Relaxed point defects in CuScO2 (R-3m)

Each is one defect in a periodic cell, named by the atoms that it adds and removes. Nearby atoms may have rearranged, and its site needn't be the most stable one. Unless it was free, the lattice is the bulk crystal's, which may come from another functional.

N in place of one O atom (Cu15NO29Sc15, charge +1), loosely relaxed in r2SCAN:
60
Lattice="4.8236 -8.3547 0 -3.2157 -7.4264 5.677 -8.0393 -0.9283 -5.677" pbc="T T T"
N -3.056 -9.748 -3.957
O -7.112 -2.87 -4.027
O -4.782 -6.491 -3.86
Sc -3.146 -7.51 -3.012
Sc -8.12 -4.595 -2.888
Sc -4.868 -10.265 -2.788
Sc -6.421 -7.419 -2.843
Sc -1.54 -4.666 -2.803
Sc -4.637 -4.766 -2.685
Sc -1.552 -10.161 -2.421
O -4.736 -8.365 -1.909
O -6.43 -5.451 -1.926
O -6.472 -11.162 -1.782
O 1.634 -8.382 -1.843
O -8.008 -8.329 -1.78
O -1.611 -8.243 -1.795
O -3.127 -5.721 -1.818
O 0.033 -5.61 -1.807
O -9.625 -5.542 -1.841
O -4.753 -2.89 -1.793
O -1.598 -2.791 -1.83
O -3.277 -11.197 -1.713
Cu -4.755 -8.393 -0.073
Cu -6.435 -5.457 -0.074
Cu -7.984 -13.989 0.002
Cu -4.789 -13.891 -0.023
Cu -6.421 -11.196 0.036
Cu 0.05 -11.238 0.035
Cu 1.658 -8.347 -0.009
Cu -1.606 -8.208 0.024
Cu -3.125 -5.665 0.008
Cu -0.02 -5.629 0.01
Cu -1.669 -2.781 -0.009
Cu -3.279 -11.228 0.077
Cu -8.069 -8.383 0.057
O -4.77 -13.929 1.788
O -1.591 -13.908 1.762
O 3.114 -11.162 1.816
O -0.013 -11.141 1.848
O -4.815 -8.383 1.756
O -1.589 -8.335 1.835
O 1.613 -8.344 1.825
O -3.196 -5.572 1.819
O 0.017 -5.549 1.825
O -6.42 -11.216 1.855
O -3.196 -11.16 1.875
O -8.067 -8.404 1.901
Sc -3.157 -14.858 2.788
Sc -6.407 -9.307 2.78
Sc -3.208 -9.278 2.813
Sc -4.819 -6.513 2.783
Sc -1.59 -12.075 2.886
Sc 1.572 -12.084 2.86
Sc 0.003 -9.272 2.85
Sc -1.595 -6.493 2.858
O -3.229 -7.407 3.821
O -0.009 -13.045 3.862
O -1.599 -10.2 3.87
Cu -1.875 -9.764 5.606
Cu -3.186 -7.488 5.645

N in place of one O atom (Cu32NO63Sc32, charge -1), relaxed in r2SCAN:
128
Lattice="-12.8629 0 0 -6.4314 -11.1396 0 -6.4314 -3.7132 11.354" pbc="T T T"
Cu -12.863 -11.139 0.002
Cu -16.078 -5.57 0.002
Cu -9.648 -5.57 0.002
N -19.294 -11.139 1.769
O -16.04 -11.13 1.817
O -12.863 -11.141 1.823
O -9.685 -11.13 1.817
O -14.466 -8.352 1.817
O -11.26 -8.352 1.817
O -17.659 -8.326 1.817
O -8.067 -8.326 1.816
O -16.08 -5.569 1.823
O -12.863 -5.575 1.817
O -9.646 -5.569 1.823
O -6.432 -5.567 1.817
O -14.482 -2.822 1.817
O -11.245 -2.822 1.817
O -8.037 -2.786 1.816
O -4.826 -2.786 1.816
Sc -20.859 -12.043 2.769
Sc -17.729 -12.043 2.768
Sc -19.295 -9.332 2.769
Sc -16.084 -9.286 2.839
Sc -12.863 -9.283 2.832
Sc -9.641 -9.286 2.839
Sc -14.471 -6.498 2.832
Sc -11.254 -6.498 2.832
Sc -8.033 -6.503 2.85
Sc -4.83 -6.503 2.85
Sc -12.863 -3.707 2.839
Sc -9.648 -3.705 2.849
Sc -6.431 -3.713 2.834
Sc -3.215 -3.706 2.849
Sc -8.047 -0.932 2.85
Sc -4.816 -0.931 2.85
O -17.669 -10.201 3.858
O -14.462 -10.207 3.86
O -11.263 -10.206 3.86
O -8.057 -10.201 3.859
O -16.07 -7.421 3.86
O -12.862 -7.426 3.859
O -9.655 -7.422 3.86
O -6.431 -7.411 3.857
O -14.47 -4.651 3.86
O -11.255 -4.651 3.859
O -8.034 -4.638 3.86
O -4.829 -4.638 3.86
O -12.862 -1.877 3.858
O -9.633 -1.865 3.857
O -6.431 -1.863 3.861
O -3.23 -1.865 3.857
Cu -12.863 -12.995 5.679
Cu -17.677 -10.206 5.673
Cu -14.468 -10.208 5.678
Cu -11.257 -10.208 5.678
Cu -8.049 -10.206 5.674
Cu -16.075 -7.426 5.678
Cu -12.863 -7.426 5.68
Cu -9.651 -7.426 5.678
Cu -6.431 -7.424 5.673
Cu -17.685 -4.642 5.679
Cu -14.469 -4.645 5.678
Cu -11.257 -4.645 5.678
Cu -8.041 -4.642 5.679
Cu -12.863 -1.868 5.673
Cu -9.646 -1.858 5.673
Cu -3.217 -1.858 5.673
O -22.506 -12.994 7.496
O -19.294 -12.998 7.497
O -16.083 -12.994 7.496
O -12.863 -12.989 7.498
O -20.904 -10.211 7.498
O -17.685 -10.211 7.498
O -14.47 -10.21 7.5
O -11.256 -10.21 7.5
O -19.294 -7.431 7.496
O -16.077 -7.426 7.5
O -12.863 -7.426 7.503
O -9.649 -7.426 7.5
O -17.68 -4.645 7.498
O -14.47 -4.643 7.5
O -11.256 -4.643 7.5
O -8.045 -4.645 7.498
Sc -19.294 -11.14 8.507
Sc -16.078 -11.141 8.513
Sc -12.863 -11.141 8.519
Sc -9.647 -11.141 8.514
Sc -17.687 -8.354 8.514
Sc -14.474 -8.357 8.516
Sc -11.252 -8.357 8.516
Sc -8.038 -8.354 8.514
Sc -16.08 -5.569 8.519
Sc -12.863 -5.566 8.516
Sc -9.646 -5.569 8.519
Sc -6.431 -5.57 8.513
Sc -14.472 -2.784 8.513
Sc -11.254 -2.785 8.513
Sc -8.039 -2.785 8.514
Sc -4.823 -2.785 8.514
O -20.9 -12.067 9.529
O -17.687 -12.067 9.528
O -14.471 -12.068 9.528
O -11.254 -12.068 9.528
O -19.294 -9.285 9.528
O -16.08 -9.284 9.532
O -12.863 -9.281 9.529
O -9.645 -9.284 9.532
O -17.686 -6.499 9.528
O -14.468 -6.5 9.529
O -11.257 -6.5 9.529
O -8.039 -6.499 9.528
O -16.078 -3.713 9.528
O -12.863 -3.712 9.532
O -9.647 -3.713 9.529
O -6.431 -3.714 9.494
Cu -6.432 -3.713 11.337
Cu -22.506 -14.847 11.352
Cu -16.082 -14.847 11.352
Cu -24.111 -12.067 11.352
Cu -20.902 -12.068 11.351
Cu -17.687 -12.068 11.351
Cu -14.478 -12.067 11.352
Cu -19.294 -9.283 11.351
Cu -12.863 -9.281 11.351
Cu -20.899 -6.504 11.352
Cu -17.689 -6.505 11.352
Cu -14.469 -6.499 11.351
Cu -11.257 -6.499 11.351
